Relaxed point defects in Si2ON2 (Cmc21)

Each is one defect in a periodic cell, named by the atoms that it adds and removes. Nearby atoms may have rearranged, and its site needn't be the most stable one. Unless it was free, the lattice is the bulk crystal's, which may come from another functional.

One O vacancy (N32O15Si32), relaxed in r2SCAN:
79
Lattice="8.8841 -5.5004 0 -8.8841 -5.5004 0 0 16.5012 -9.7118" pbc="T T T"
Si -2.821 9.061 -9.706
Si 2.821 9.061 -9.706
O 0 12.175 -9.493
O -4.409 9.336 -9.434
O 4.409 9.336 -9.434
N -2.303 7.573 -8.962
N 2.303 7.573 -8.962
N -6.986 10.321 -8.967
N -1.934 10.335 -8.96
N 1.934 10.335 -8.96
N 6.986 10.321 -8.967
N -2.497 13.082 -8.964
N 2.497 13.082 -8.964
Si -1.567 4.647 -7.282
Si 1.567 4.647 -7.282
Si -5.971 7.421 -7.304
Si -2.798 7.412 -7.313
Si 2.798 7.412 -7.313
Si 5.971 7.421 -7.304
Si -1.577 10.188 -7.285
Si 1.577 10.188 -7.285
O -4.386 7.093 -7.135
O 4.386 7.093 -7.135
O 0 4.295 -7.019
O 0 9.895 -7.028
N -2.532 3.427 -6.536
N 2.532 3.427 -6.536
N -6.892 6.184 -6.529
N -1.905 6.169 -6.527
N 1.905 6.169 -6.527
N 6.892 6.184 -6.529
N -2.477 8.923 -6.533
N 2.477 8.923 -6.533
Si -1.578 0.827 -4.864
Si 1.578 0.827 -4.864
Si -6.016 3.572 -4.863
Si -2.876 3.573 -4.853
Si 2.876 3.573 -4.853
Si 6.016 3.572 -4.863
Si -1.568 6.326 -4.846
Si 1.568 6.326 -4.846
O 0 1.151 -4.656
O -4.446 3.907 -4.612
O 4.446 3.907 -4.612
O 0 6.666 -4.577
N -1.937 -0.687 -4.106
N 1.937 -0.687 -4.106
N -6.363 2.059 -4.101
N -2.493 2.067 -4.095
N 2.493 2.067 -4.095
N 6.363 2.059 -4.101
N -1.941 4.812 -4.103
N 1.941 4.812 -4.103
Si -2.911 -3.577 -2.426
Si 2.911 -3.577 -2.426
Si -7.31 -0.816 -2.428
Si -1.56 -0.845 -2.435
Si 1.56 -0.845 -2.435
Si 7.31 -0.816 -2.428
Si -2.826 1.91 -2.41
Si 2.826 1.91 -2.41
O 0 -6.627 -2.172
O -4.482 -3.928 -2.165
O 4.482 -3.928 -2.165
O 0 -1.244 -2.188
N -1.963 -4.809 -1.678
N 1.963 -4.809 -1.678
N -6.403 -2.069 -1.672
N -2.543 -2.051 -1.683
N 2.543 -2.051 -1.683
N 6.403 -2.069 -1.672
N -1.836 0.69 -1.678
N 1.836 0.69 -1.678
Si -7.558 -4.689 -0.009
Si -1.573 -4.656 -0.008
Si 1.573 -4.656 -0.008
Si 7.558 -4.689 -0.009
Si -2.882 -1.906 0
Si 2.882 -1.906 0
